Relaxed surfaces of SrRh4Sb2 (P42/mnm)

Miller indices refer to the conventional cell with roughly a = 8.2 Å, c = 4.1 Å. A slab's termination, or an adsorbate's site, needn't be the most stable one. Unless it was free, the lattice is the bulk crystal's, which may come from another functional.

A (221) slab with O2H added as an adsorbate (1 H, 2 O, 64 Rh, 32 Sb and 16 Sr atoms), relaxed in RPBE with the first 57 atoms held:
115
Lattice="11.6137 0 0 -0.0407 20.1389 0 0 0 24.888" pbc="T T F"
Sr 11.088 19.848 6.291
Sb 7.218 17.625 6.476
Sb 1.402 7.528 6.584
Sb 0.071 2.945 7.536
Rh 2.141 9.883 7.536
Rh 9.613 17.171 7.523
Rh 8.015 19.915 7.537
Rh 3.798 7 7.557
Sb 8.409 8.585 7.621
Sb 5.819 13.1 7.649
Sb 2.564 18.737 7.565
Rh 1.799 5.101 7.7
Sr 10.215 5.862 7.73
Rh 11.114 9.073 7.704
Rh 7.591 15.21 7.685
Sr 4.335 16.003 7.668
Rh 5.307 19.16 7.682
Rh 9.111 2.264 7.854
Rh 6.524 6.72 7.892
Rh 3.253 12.381 7.889
Rh 0.677 16.842 7.853
Rh 6.379 1.795 8.147
Rh 10.52 14.701 8.135
Rh 4.74 4.592 8.181
Rh 0.51 11.89 8.168
Sr 8.878 11.852 8.163
Sr 3.103 1.804 8.287
Sb 7.356 4.233 8.37
Sb 1.507 14.336 8.368
Sb 4.382 9.266 8.701
Sb 9.957 19.201 9.165
Rh 10.996 1.482 9.677
Rh 6.774 8.782 9.705
Rh 5.147 11.578 9.73
Rh 0.935 18.843 9.707
Sr 7.124 17.557 9.903
Sb 5.565 0.209 10.018
Rh 8.249 0.896 10.021
Sb 2.95 4.746 10.032
Rh 4.883 6.731 10.002
Sr 1.478 7.586 10.049
Sb 11.349 10.269 10.018
Rh 2.429 10.94 9.99
Sb 8.736 14.769 10.003
Rh 10.66 16.763 10.009
Rh 0.37 4.067 10.094
Rh 9.508 8.337 10.122
Rh 6.139 14.17 10.141
Rh 3.677 18.429 10.108
Rh 9.227 3.542 10.308
Rh 7.668 6.219 10.328
Rh 3.378 13.619 10.328
Rh 1.836 16.295 10.306
Sb 4.307 15.946 11.142
Sr 5.789 3.358 11.199
Sb 10.145 5.862 11.152
Sr 11.57 13.408 11.189
Sb 1.438 0.83 11.243
Sb 7.206 10.888 11.234
Rh 9.682 10.537 12.048
Rh 8.122 13.213 12.048
Rh 3.913 0.481 12.07
Rh 2.37 3.153 12.062
Rh 11.222 2.601 12.246
Rh 2.015 18.488 12.241
Rh 7.856 8.419 12.269
Sr 4.242 9.22 12.335
Rh 5.376 12.679 12.261
Sb 8.638 1.979 12.386
Rh 3.307 5.842 12.394
Sb 5.994 6.512 12.374
Rh 0.861 10.143 12.404
Sb 2.763 12.102 12.42
Rh 9.197 15.846 12.393
Sb 0.24 16.493 12.431
Rh 6.692 20.117 12.375
Sr 10.199 19.299 12.482
Rh 6.419 15.305 12.637
Rh 4.803 18.075 12.621
Rh 0.596 5.198 12.66
Rh 10.619 8 12.668
Sb 7.359 17.667 13.322
Sb 1.358 7.51 13.711
Sb 9.901 12.472 13.939
Sb 4.243 2.424 14.018
Rh 6.842 2.046 14.246
Rh 5.225 4.877 14.218
Sr 8.471 4.91 14.214
Rh 0.954 12.269 14.331
Rh 11.037 14.872 14.349
Rh 2.49 4.388 14.495
Rh 10.845 10.056 14.503
Rh 8.249 14.493 14.518
Rh 5.026 20.038 14.51
Sr 1.415 0.755 14.726
Rh 9.776 1.547 14.708
Sb 11.541 3.665 14.735
Rh 6.243 7.702 14.687
Sr 7.105 10.873 14.688
Rh 3.968 11.662 14.697
Sb 5.658 13.819 14.695
Rh 0.412 17.756 14.72
Sb 3.126 18.124 14.671
Sb 8.968 8.184 14.752
Rh 1.937 9.804 14.826
Rh 3.601 6.891 14.851
Rh 9.356 16.944 14.871
Rh 7.708 19.73 14.884
O 0.722 13.875 15.516
Sb 4.328 9.241 15.814
Sb 10.11 19.27 15.905
Sr 2.704 14.976 15.985
Sr 6.07 16.976 16.307
O 4.329 15.931 17.583
H 4.306 15.83 18.546

A (221) slab (64 Rh, 32 Sb and 16 Sr atoms), relaxed in RPBE with the first 57 atoms held:
112
Lattice="11.6137 0 0 -0.0407 20.1389 0 0 0 24.888" pbc="T T F"
Sr 11.088 19.848 6.291
Sb 7.218 17.625 6.476
Sb 1.402 7.528 6.584
Sb 0.071 2.945 7.536
Rh 2.141 9.883 7.536
Rh 9.613 17.171 7.523
Rh 8.015 19.915 7.537
Rh 3.798 7 7.557
Sb 8.409 8.585 7.621
Sb 5.819 13.1 7.649
Sb 2.564 18.737 7.565
Rh 1.799 5.101 7.7
Sr 10.215 5.862 7.73
Rh 11.114 9.073 7.704
Rh 7.591 15.21 7.685
Sr 4.335 16.003 7.668
Rh 5.307 19.16 7.682
Rh 9.111 2.264 7.854
Rh 6.524 6.72 7.892
Rh 3.253 12.381 7.889
Rh 0.677 16.842 7.853
Rh 6.379 1.795 8.147
Rh 10.52 14.701 8.135
Rh 4.74 4.592 8.181
Rh 0.51 11.89 8.168
Sr 8.878 11.852 8.163
Sr 3.103 1.804 8.287
Sb 7.356 4.233 8.37
Sb 1.507 14.336 8.368
Sb 4.382 9.266 8.701
Sb 9.957 19.201 9.165
Rh 10.996 1.482 9.677
Rh 6.774 8.782 9.705
Rh 5.147 11.578 9.73
Rh 0.935 18.843 9.707
Sr 7.124 17.557 9.903
Sb 5.565 0.209 10.018
Rh 8.249 0.896 10.021
Sb 2.95 4.746 10.032
Rh 4.883 6.731 10.002
Sr 1.478 7.586 10.049
Sb 11.349 10.269 10.018
Rh 2.429 10.94 9.99
Sb 8.736 14.769 10.003
Rh 10.66 16.763 10.009
Rh 0.37 4.067 10.094
Rh 9.508 8.337 10.122
Rh 6.139 14.17 10.141
Rh 3.677 18.429 10.108
Rh 9.227 3.542 10.308
Rh 7.668 6.219 10.328
Rh 3.378 13.619 10.328
Rh 1.836 16.295 10.306
Sb 4.307 15.946 11.142
Sr 5.789 3.358 11.199
Sb 10.145 5.862 11.152
Sr 11.57 13.408 11.189
Sb 1.439 0.821 11.245
Sb 7.215 10.904 11.237
Rh 3.909 0.472 12.082
Rh 2.366 3.148 12.061
Rh 9.693 10.548 12.06
Rh 8.132 13.224 12.081
Rh 11.219 2.597 12.247
Rh 7.851 8.429 12.266
Sr 4.269 9.182 12.339
Rh 5.376 12.7 12.293
Rh 2.027 18.478 12.279
Rh 6.699 0.004 12.378
Sb 8.624 1.998 12.384
Rh 3.317 5.827 12.398
Sb 6.01 6.497 12.371
Rh 0.863 10.035 12.386
Sb 2.796 12.022 12.356
Rh 9.111 15.871 12.366
Sb 0.182 16.557 12.369
Sr 10.196 19.349 12.486
Rh 0.599 5.189 12.658
Rh 10.585 7.984 12.685
Rh 6.364 15.284 12.711
Rh 4.771 18.063 12.681
Sb 7.362 17.706 13.222
Sb 1.366 7.502 13.683
Sb 4.238 2.43 14.02
Sb 10.004 12.534 14.018
Sr 2.639 14.961 14.111
Rh 5.235 4.875 14.22
Sr 8.482 4.915 14.224
Rh 1.007 12.176 14.206
Rh 10.981 14.973 14.241
Rh 6.839 2.067 14.253
Rh 2.493 4.386 14.499
Rh 10.834 10.047 14.496
Rh 8.248 14.501 14.534
Rh 5.028 20.065 14.533
Sr 1.409 0.765 14.721
Rh 9.765 1.56 14.705
Sb 11.54 3.668 14.738
Rh 6.244 7.691 14.686
Sr 7.146 10.904 14.658
Rh 3.947 11.665 14.689
Rh 0.398 17.744 14.706
Sb 8.951 8.181 14.767
Rh 1.946 9.766 14.832
Sb 3.141 18.17 14.822
Rh 3.605 6.882 14.853
Sb 5.675 13.821 14.851
Rh 9.303 16.989 14.851
Rh 7.705 19.736 14.865
Sb 4.343 9.238 15.803
Sb 10.1 19.281 15.911
Sr 6.23 17.059 16.096

A (211) slab with H added as an adsorbate (1 H, 32 Rh, 16 Sb and 8 Sr atoms), relaxed in RPBE with the first 28 atoms held:
57
Lattice="9.1911 0 0 -3.6559 11.0233 0 0 0 25.2883" pbc="T T F"
Sb 4.908 1.7 6.479
Sb 0.059 1.482 6.621
Rh 2.568 10.429 6.687
Sr 5.439 4.961 6.886
Rh 3.982 7.935 6.963
Rh 2.439 2.734 7.158
Sr -0.961 10.483 7.236
Rh -0.026 3.975 7.49
Rh 2.071 5.649 7.461
Sb 1.468 8.238 7.566
Rh -0.573 6.588 7.761
Sb 6.349 7.967 8.025
Rh 7.028 1.639 8.093
Rh 4.899 10.338 8.101
Rh 4.447 1.865 9.177
Sb 3.049 4.127 9.313
Rh 2.267 10.442 9.331
Sb 7.447 3.909 9.452
Rh 0.599 5.276 9.803
Sr 3.621 7.36 9.938
Sr 0.933 1.84 9.984
Rh 0.226 8.14 9.975
Rh -1.977 6.476 10.104
Rh -2.36 9.264 10.338
Sb -0.08 10.73 10.525
Rh 6.635 1.699 10.848
Rh 5.207 4.138 10.82
Sb 4.5 10.48 10.754
Rh 2.603 4.365 11.94
Rh 4.047 1.926 11.981
Sb 1.094 6.616 12.04
Sb 5.667 6.357 12.267
Rh -1.246 7.82 12.44
Rh -1.622 10.618 12.691
Sr -0.884 4.235 12.803
Rh 5.368 8.949 12.803
Sr 1.959 9.745 12.855
Rh 8.627 0.786 12.989
Sb 1.777 2.164 13.316
Sb 6.213 1.937 13.494
Rh 3.326 6.652 13.471
Rh 4.799 4.199 13.615
Rh 2.214 4.42 14.693
Rh 0.691 6.752 14.697
Sb -0.766 9.093 14.758
Rh -3.034 10.482 15.028
Sb 4.12 8.809 15.187
Rh 0.079 2.074 15.296
Rh 7.15 0.385 15.382
Rh 6.821 3.345 15.634
Sr 6.554 6.591 15.579
Rh 1.615 9.164 15.832
Sr 3.685 1.127 15.879
Rh 3.009 6.635 16.121
Sb 0.006 4.573 16.179
Sb 4.343 4.351 16.313
H 2.14 10.753 16.399

A (211) slab with H added as an adsorbate (1 H, 32 Rh, 16 Sb and 8 Sr atoms), relaxed in RPBE with the first 28 atoms held:
57
Lattice="9.1911 0 0 -3.6559 11.0233 0 0 0 25.2883" pbc="T T F"
Sb 4.908 1.7 6.479
Sb 0.059 1.482 6.621
Rh 2.568 10.429 6.687
Sr 5.439 4.961 6.886
Rh 3.982 7.935 6.963
Rh 2.439 2.734 7.158
Sr -0.961 10.483 7.236
Rh -0.026 3.975 7.49
Rh 2.071 5.649 7.461
Sb 1.468 8.238 7.566
Rh -0.573 6.588 7.761
Sb 6.349 7.967 8.025
Rh 7.028 1.639 8.093
Rh 4.899 10.338 8.101
Rh 4.447 1.865 9.177
Sb 3.049 4.127 9.313
Rh 2.267 10.442 9.331
Sb 7.447 3.909 9.452
Rh 0.599 5.276 9.803
Sr 3.621 7.36 9.938
Sr 0.933 1.84 9.984
Rh 0.226 8.14 9.975
Rh -1.977 6.476 10.104
Rh -2.36 9.264 10.338
Sb -0.08 10.73 10.525
Rh 6.635 1.699 10.848
Rh 5.207 4.138 10.82
Sb 4.5 10.48 10.754
Rh 2.597 4.364 11.949
Rh 4.033 1.923 11.97
Sb 1.095 6.608 12.045
Sb 5.685 6.35 12.274
Rh -1.236 7.824 12.44
Rh -1.626 10.603 12.693
Sr -0.874 4.226 12.811
Rh 5.366 8.94 12.783
Sr 1.924 9.745 12.834
Rh 8.649 0.79 12.987
Sb 1.802 2.148 13.35
Rh 3.333 6.687 13.439
Sb 6.192 1.938 13.472
Rh 4.795 4.196 13.608
Rh 2.231 4.427 14.693
Rh 0.754 6.757 14.708
Sb -0.781 9.07 14.765
Rh -3.052 10.458 15.023
Sb 4.052 8.85 15.138
Rh 7.161 0.416 15.326
Rh 0.085 2.063 15.314
Rh 6.835 3.325 15.627
Sr 6.477 6.609 15.66
Rh 1.584 9.179 15.843
Sr 3.786 1.029 15.908
Sb 0.007 4.587 16.144
Rh 3.197 6.613 16.184
Sb 4.345 4.25 16.295
H 4.166 6.957 17.421

A (211) slab with O2H added as an adsorbate (1 H, 2 O, 32 Rh, 16 Sb and 8 Sr atoms), relaxed in RPBE with the first 28 atoms held:
59
Lattice="9.1911 0 0 -3.6559 11.0233 0 0 0 25.2883" pbc="T T F"
Sb 4.908 1.7 6.479
Sb 0.059 1.482 6.621
Rh 2.568 10.429 6.687
Sr 5.439 4.961 6.886
Rh 3.982 7.935 6.963
Rh 2.439 2.734 7.158
Sr -0.961 10.483 7.236
Rh -0.026 3.975 7.49
Rh 2.071 5.649 7.461
Sb 1.468 8.238 7.566
Rh -0.573 6.588 7.761
Sb 6.349 7.967 8.025
Rh 7.028 1.639 8.093
Rh 4.899 10.338 8.101
Rh 4.447 1.865 9.177
Sb 3.049 4.127 9.313
Rh 2.267 10.442 9.331
Sb 7.447 3.909 9.452
Rh 0.599 5.276 9.803
Sr 3.621 7.36 9.938
Sr 0.933 1.84 9.984
Rh 0.226 8.14 9.975
Rh -1.977 6.476 10.104
Rh -2.36 9.264 10.338
Sb -0.08 10.73 10.525
Rh 6.635 1.699 10.848
Rh 5.207 4.138 10.82
Sb 4.5 10.48 10.754
Rh 2.607 4.354 11.94
Rh 4.05 1.936 11.96
Sb 1.088 6.604 12.028
Sb 5.672 6.36 12.272
Rh -1.235 7.831 12.424
Rh -1.633 10.627 12.665
Sr -0.881 4.21 12.806
Sr 1.994 9.744 12.841
Rh 5.386 8.964 12.863
Rh 8.638 0.731 13.016
Sb 1.839 2.134 13.381
Rh 3.316 6.642 13.438
Sb 6.176 1.928 13.519
Rh 4.792 4.206 13.599
Rh 2.201 4.434 14.691
Rh 0.692 6.764 14.676
Sb -0.709 9.123 14.674
Rh -2.96 10.531 15.12
Rh 0.017 2.185 15.244
Sb 4.143 8.9 15.227
Rh 7.172 0.44 15.372
Rh 6.779 3.39 15.638
Sr 6.542 6.659 15.597
Rh 1.619 9.145 15.807
Rh 3.034 6.692 16.065
Sb -0.024 4.634 16.163
Sb 4.321 4.37 16.279
Sr 3.49 1.006 16.413
O -1.999 10.627 17.101
H 0.653 1.261 17.461
O 1.436 0.866 17.922

A (211) slab with O2H added as an adsorbate (1 H, 2 O, 32 Rh, 16 Sb and 8 Sr atoms), relaxed in RPBE with the first 28 atoms held:
59
Lattice="9.1911 0 0 -3.6559 11.0233 0 0 0 25.2883" pbc="T T F"
Sb 4.908 1.7 6.479
Sb 0.059 1.482 6.621
Rh 2.568 10.429 6.687
Sr 5.439 4.961 6.886
Rh 3.982 7.935 6.963
Rh 2.439 2.734 7.158
Sr -0.961 10.483 7.236
Rh -0.026 3.975 7.49
Rh 2.071 5.649 7.461
Sb 1.468 8.238 7.566
Rh -0.573 6.588 7.761
Sb 6.349 7.967 8.025
Rh 7.028 1.639 8.093
Rh 4.899 10.338 8.101
Rh 4.447 1.865 9.177
Sb 3.049 4.127 9.313
Rh 2.267 10.442 9.331
Sb 7.447 3.909 9.452
Rh 0.599 5.276 9.803
Sr 3.621 7.36 9.938
Sr 0.933 1.84 9.984
Rh 0.226 8.14 9.975
Rh -1.977 6.476 10.104
Rh -2.36 9.264 10.338
Sb -0.08 10.73 10.525
Rh 6.635 1.699 10.848
Rh 5.207 4.138 10.82
Sb 4.5 10.48 10.754
Rh 2.607 4.366 11.94
Rh 4.039 1.931 11.961
Sb 1.095 6.608 12.044
Sb 5.671 6.369 12.269
Rh -1.24 7.836 12.448
Rh -1.636 10.631 12.671
Sr -0.883 4.217 12.801
Rh 5.367 8.958 12.807
Sr 1.974 9.733 12.848
Rh 8.641 0.788 12.985
Sb 1.825 2.155 13.381
Sb 6.186 1.923 13.503
Rh 3.337 6.646 13.485
Rh 4.803 4.18 13.584
Rh 2.212 4.439 14.695
Rh 0.66 6.775 14.681
Sb -0.749 9.181 14.736
Rh -3.048 10.502 15.02
Sb 4.117 8.82 15.215
Rh 7.171 0.383 15.322
Rh 0.028 2.113 15.279
Rh 6.796 3.394 15.632
Sr 6.629 6.667 15.561
Rh 1.606 9.125 15.816
Sr 3.772 1.111 16.161
Sb 4.368 4.503 16.225
Sb 0 4.612 16.17
Rh 2.928 6.681 16.166
H 2.009 3.032 17.712
O 3.988 2.904 17.804
O 2.611 2.338 18.069

A (211) slab with O2H added as an adsorbate (1 H, 2 O, 32 Rh, 16 Sb and 8 Sr atoms), relaxed in RPBE with the first 28 atoms held:
59
Lattice="9.1911 0 0 -3.6559 11.0233 0 0 0 25.2883" pbc="T T F"
Sb 4.908 1.7 6.479
Sb 0.059 1.482 6.621
Rh 2.568 10.429 6.687
Sr 5.439 4.961 6.886
Rh 3.982 7.935 6.963
Rh 2.439 2.734 7.158
Sr -0.961 10.483 7.236
Rh -0.026 3.975 7.49
Rh 2.071 5.649 7.461
Sb 1.468 8.238 7.566
Rh -0.573 6.588 7.761
Sb 6.349 7.967 8.025
Rh 7.028 1.639 8.093
Rh 4.899 10.338 8.101
Rh 4.447 1.865 9.177
Sb 3.049 4.127 9.313
Rh 2.267 10.442 9.331
Sb 7.447 3.909 9.452
Rh 0.599 5.276 9.803
Sr 3.621 7.36 9.938
Sr 0.933 1.84 9.984
Rh 0.226 8.14 9.975
Rh -1.977 6.476 10.104
Rh -2.36 9.264 10.338
Sb -0.08 10.73 10.525
Rh 6.635 1.699 10.848
Rh 5.207 4.138 10.82
Sb 4.5 10.48 10.754
Rh 2.601 4.367 11.937
Rh 4.039 1.936 11.95
Sb 1.092 6.613 12.036
Sb 5.675 6.362 12.263
Rh -1.243 7.828 12.442
Rh -1.633 10.609 12.68
Sr -0.875 4.206 12.802
Rh 5.355 8.943 12.803
Sr 1.948 9.75 12.883
Rh 8.641 0.779 12.987
Sb 1.835 2.139 13.357
Sb 6.159 1.931 13.508
Rh 3.333 6.666 13.464
Rh 4.798 4.214 13.6
Rh 2.216 4.422 14.674
Rh 0.755 6.799 14.687
Sb -0.76 9.121 14.745
Rh -3.054 10.454 15.015
Sb 4.063 8.808 15.213
Rh 7.227 0.395 15.317
Rh 0.086 2.082 15.281
Rh 6.849 3.368 15.606
Sr 6.549 6.609 15.582
Rh 1.552 9.052 15.999
Rh 3.02 6.605 16.138
Sb 0.024 4.592 16.167
Sb 4.357 4.314 16.278
Sr 3.271 1.066 16.485
O 1.423 10.674 17.604
H 2.06 10.619 18.338
O 0.108 10.762 18.352

A (211) slab (32 Rh, 16 Sb and 8 Sr atoms), relaxed in RPBE with the first 28 atoms held:
56
Lattice="9.1911 0 0 -3.6559 11.0233 0 0 0 25.2883" pbc="T T F"
Sb 4.908 1.7 6.479
Sb 0.059 1.482 6.621
Rh 2.568 10.429 6.687
Sr 5.439 4.961 6.886
Rh 3.982 7.935 6.963
Rh 2.439 2.734 7.158
Sr -0.961 10.483 7.236
Rh -0.026 3.975 7.49
Rh 2.071 5.649 7.461
Sb 1.468 8.238 7.566
Rh -0.573 6.588 7.761
Sb 6.349 7.967 8.025
Rh 7.028 1.639 8.093
Rh 4.899 10.338 8.101
Rh 4.447 1.865 9.177
Sb 3.049 4.127 9.313
Rh 2.267 10.442 9.331
Sb 7.447 3.909 9.452
Rh 0.599 5.276 9.803
Sr 3.621 7.36 9.938
Sr 0.933 1.84 9.984
Rh 0.226 8.14 9.975
Rh -1.977 6.476 10.104
Rh -2.36 9.264 10.338
Sb -0.08 10.73 10.525
Rh 6.635 1.699 10.848
Rh 5.207 4.138 10.82
Sb 4.5 10.48 10.754
Rh 2.607 4.373 11.941
Rh 4.034 1.931 11.968
Sb 1.086 6.614 12.036
Sb 5.665 6.363 12.264
Rh -1.245 7.831 12.447
Rh -1.629 10.62 12.684
Sr -0.881 4.23 12.806
Rh 5.361 8.953 12.814
Sr 1.963 9.735 12.853
Rh 8.642 0.794 12.985
Sb 1.796 2.163 13.338
Sb 6.193 1.943 13.477
Rh 3.319 6.655 13.457
Rh 4.796 4.207 13.614
Rh 2.214 4.43 14.696
Rh 0.687 6.753 14.688
Sb -0.767 9.124 14.76
Rh -3.035 10.503 15.028
Sb 4.114 8.853 15.224
Rh 7.169 0.419 15.329
Rh 0.072 2.096 15.295
Rh 6.8 3.334 15.633
Sr 6.545 6.609 15.553
Rh 1.599 9.157 15.829
Sr 3.803 1.104 15.906
Rh 3.014 6.662 16.107
Sb -0.008 4.588 16.17
Sb 4.331 4.368 16.311

A (221) slab with N added as an adsorbate (1 N, 64 Rh, 32 Sb and 16 Sr atoms), relaxed in RPBE with the first 57 atoms held:
113
Lattice="11.6137 0 0 -0.0407 20.1389 0 0 0 24.888" pbc="T T F"
Sr 11.088 19.848 6.291
Sb 7.218 17.625 6.476
Sb 1.402 7.528 6.584
Sb 0.071 2.945 7.536
Rh 2.141 9.883 7.536
Rh 9.613 17.171 7.523
Rh 8.015 19.915 7.537
Rh 3.798 7 7.557
Sb 8.409 8.585 7.621
Sb 5.819 13.1 7.649
Sb 2.564 18.737 7.565
Rh 1.799 5.101 7.7
Sr 10.215 5.862 7.73
Rh 11.114 9.073 7.704
Rh 7.591 15.21 7.685
Sr 4.335 16.003 7.668
Rh 5.307 19.16 7.682
Rh 9.111 2.264 7.854
Rh 6.524 6.72 7.892
Rh 3.253 12.381 7.889
Rh 0.677 16.842 7.853
Rh 6.379 1.795 8.147
Rh 10.52 14.701 8.135
Rh 4.74 4.592 8.181
Rh 0.51 11.89 8.168
Sr 8.878 11.852 8.163
Sr 3.103 1.804 8.287
Sb 7.356 4.233 8.37
Sb 1.507 14.336 8.368
Sb 4.382 9.266 8.701
Sb 9.957 19.201 9.165
Rh 10.996 1.482 9.677
Rh 6.774 8.782 9.705
Rh 5.147 11.578 9.73
Rh 0.935 18.843 9.707
Sr 7.124 17.557 9.903
Sb 5.565 0.209 10.018
Rh 8.249 0.896 10.021
Sb 2.95 4.746 10.032
Rh 4.883 6.731 10.002
Sr 1.478 7.586 10.049
Sb 11.349 10.269 10.018
Rh 2.429 10.94 9.99
Sb 8.736 14.769 10.003
Rh 10.66 16.763 10.009
Rh 0.37 4.067 10.094
Rh 9.508 8.337 10.122
Rh 6.139 14.17 10.141
Rh 3.677 18.429 10.108
Rh 9.227 3.542 10.308
Rh 7.668 6.219 10.328
Rh 3.378 13.619 10.328
Rh 1.836 16.295 10.306
Sb 4.307 15.946 11.142
Sr 5.789 3.358 11.199
Sb 10.145 5.862 11.152
Sr 11.57 13.408 11.189
Sb 7.218 10.91 11.233
Sb 1.419 0.81 11.253
Rh 2.341 3.148 12.04
Rh 3.894 0.445 12.06
Rh 9.694 10.54 12.057
Rh 8.134 13.229 12.083
Rh 11.209 2.594 12.248
Rh 7.857 8.431 12.26
Sr 4.273 9.191 12.333
Rh 5.375 12.708 12.295
Rh 2.024 18.463 12.287
Rh 6.688 0.048 12.384
Sb 8.61 1.974 12.422
Rh 3.366 5.812 12.394
Sb 5.995 6.501 12.416
Rh 0.867 10.037 12.383
Sb 2.797 12.026 12.358
Rh 9.101 15.88 12.364
Sb 0.176 16.548 12.369
Sr 10.192 19.335 12.488
Rh 0.601 5.198 12.668
Rh 10.597 7.982 12.698
Rh 6.365 15.294 12.709
Rh 4.776 18.06 12.676
Sb 7.351 17.729 13.229
Sb 1.383 7.486 13.71
Sb 4.091 2.34 13.946
Sb 10.004 12.548 14.012
Sr 8.697 5.031 14.116
Sr 2.621 14.959 14.13
Rh 1.011 12.188 14.208
Rh 5.297 4.746 14.332
Rh 10.97 14.982 14.253
Rh 6.757 2.179 14.367
Rh 2.524 4.391 14.496
Rh 10.849 10.075 14.488
Rh 8.239 14.51 14.536
Rh 5.02 20.063 14.538
Rh 9.832 1.527 14.7
Sb 11.601 3.624 14.741
Rh 6.277 7.807 14.669
Sr 7.129 10.944 14.658
Rh 3.945 11.689 14.695
Rh 0.388 17.719 14.718
Sr 1.348 0.683 14.781
Rh 3.655 6.872 14.837
Sb 8.961 8.249 14.779
Rh 1.958 9.772 14.819
Sb 3.144 18.153 14.82
Sb 5.664 13.853 14.852
Rh 9.288 16.996 14.852
Rh 7.692 19.773 14.863
N 6.727 3.874 15.12
Sb 4.344 9.256 15.798
Sb 10.074 19.267 15.929
Sr 6.254 17.098 16.12

A (221) slab with N added as an adsorbate (1 N, 64 Rh, 32 Sb and 16 Sr atoms), relaxed in RPBE with the first 57 atoms held:
113
Lattice="11.6137 0 0 -0.0407 20.1389 0 0 0 24.888" pbc="T T F"
Sr 11.088 19.848 6.291
Sb 7.218 17.625 6.476
Sb 1.402 7.528 6.584
Sb 0.071 2.945 7.536
Rh 2.141 9.883 7.536
Rh 9.613 17.171 7.523
Rh 8.015 19.915 7.537
Rh 3.798 7 7.557
Sb 8.409 8.585 7.621
Sb 5.819 13.1 7.649
Sb 2.564 18.737 7.565
Rh 1.799 5.101 7.7
Sr 10.215 5.862 7.73
Rh 11.114 9.073 7.704
Rh 7.591 15.21 7.685
Sr 4.335 16.003 7.668
Rh 5.307 19.16 7.682
Rh 9.111 2.264 7.854
Rh 6.524 6.72 7.892
Rh 3.253 12.381 7.889
Rh 0.677 16.842 7.853
Rh 6.379 1.795 8.147
Rh 10.52 14.701 8.135
Rh 4.74 4.592 8.181
Rh 0.51 11.89 8.168
Sr 8.878 11.852 8.163
Sr 3.103 1.804 8.287
Sb 7.356 4.233 8.37
Sb 1.507 14.336 8.368
Sb 4.382 9.266 8.701
Sb 9.957 19.201 9.165
Rh 10.996 1.482 9.677
Rh 6.774 8.782 9.705
Rh 5.147 11.578 9.73
Rh 0.935 18.843 9.707
Sr 7.124 17.557 9.903
Sb 5.565 0.209 10.018
Rh 8.249 0.896 10.021
Sb 2.95 4.746 10.032
Rh 4.883 6.731 10.002
Sr 1.478 7.586 10.049
Sb 11.349 10.269 10.018
Rh 2.429 10.94 9.99
Sb 8.736 14.769 10.003
Rh 10.66 16.763 10.009
Rh 0.37 4.067 10.094
Rh 9.508 8.337 10.122
Rh 6.139 14.17 10.141
Rh 3.677 18.429 10.108
Rh 9.227 3.542 10.308
Rh 7.668 6.219 10.328
Rh 3.378 13.619 10.328
Rh 1.836 16.295 10.306
Sb 4.307 15.946 11.142
Sr 5.789 3.358 11.199
Sb 10.145 5.862 11.152
Sr 11.57 13.408 11.189
Sb 7.215 10.9 11.237
Sb 1.433 0.81 11.252
Rh 2.332 3.151 12.033
Rh 3.913 0.474 12.1
Rh 9.693 10.541 12.061
Rh 8.138 13.215 12.076
Rh 11.189 2.593 12.232
Rh 7.857 8.423 12.266
Sr 4.266 9.176 12.34
Rh 5.377 12.694 12.287
Rh 2.038 18.464 12.29
Rh 6.7 20.072 12.316
Rh 3.307 5.843 12.388
Sb 6.008 6.494 12.374
Rh 0.858 10.037 12.388
Sb 2.795 12.014 12.352
Rh 9.124 15.841 12.371
Sb 0.182 16.547 12.363
Sb 8.563 1.984 12.461
Sr 10.212 19.354 12.476
Rh 0.588 5.192 12.651
Rh 10.59 7.983 12.686
Rh 6.362 15.278 12.718
Rh 4.781 18.058 12.709
Sb 7.381 17.687 13.208
Sb 1.361 7.484 13.701
Sb 4.15 2.491 13.933
Sb 10.007 12.536 14.018
Sr 2.638 14.925 14.095
Rh 5.238 4.861 14.216
Sr 8.501 4.931 14.224
Rh 1.01 12.159 14.213
Rh 10.983 14.977 14.253
Rh 6.74 2.097 14.412
Rh 2.466 4.414 14.494
Rh 10.832 10.049 14.496
Rh 8.246 14.502 14.536
Rh 4.942 20.073 14.611
Sr 1.441 0.734 14.741
Rh 9.903 1.483 14.684
Sb 11.537 3.655 14.731
Rh 6.258 7.71 14.68
Sr 7.155 10.885 14.657
Rh 3.939 11.649 14.686
Rh 0.427 17.674 14.721
Rh 3.619 6.886 14.845
Sb 8.964 8.177 14.777
Rh 1.945 9.75 14.828
Sb 5.671 13.777 14.839
Sb 3.12 18.096 14.845
Rh 9.294 17.01 14.857
Rh 7.747 19.632 15.027
N 6.428 0.642 15.625
Sb 4.343 9.234 15.808
Sb 10.213 19.244 15.939
Sr 6.219 16.893 16.068
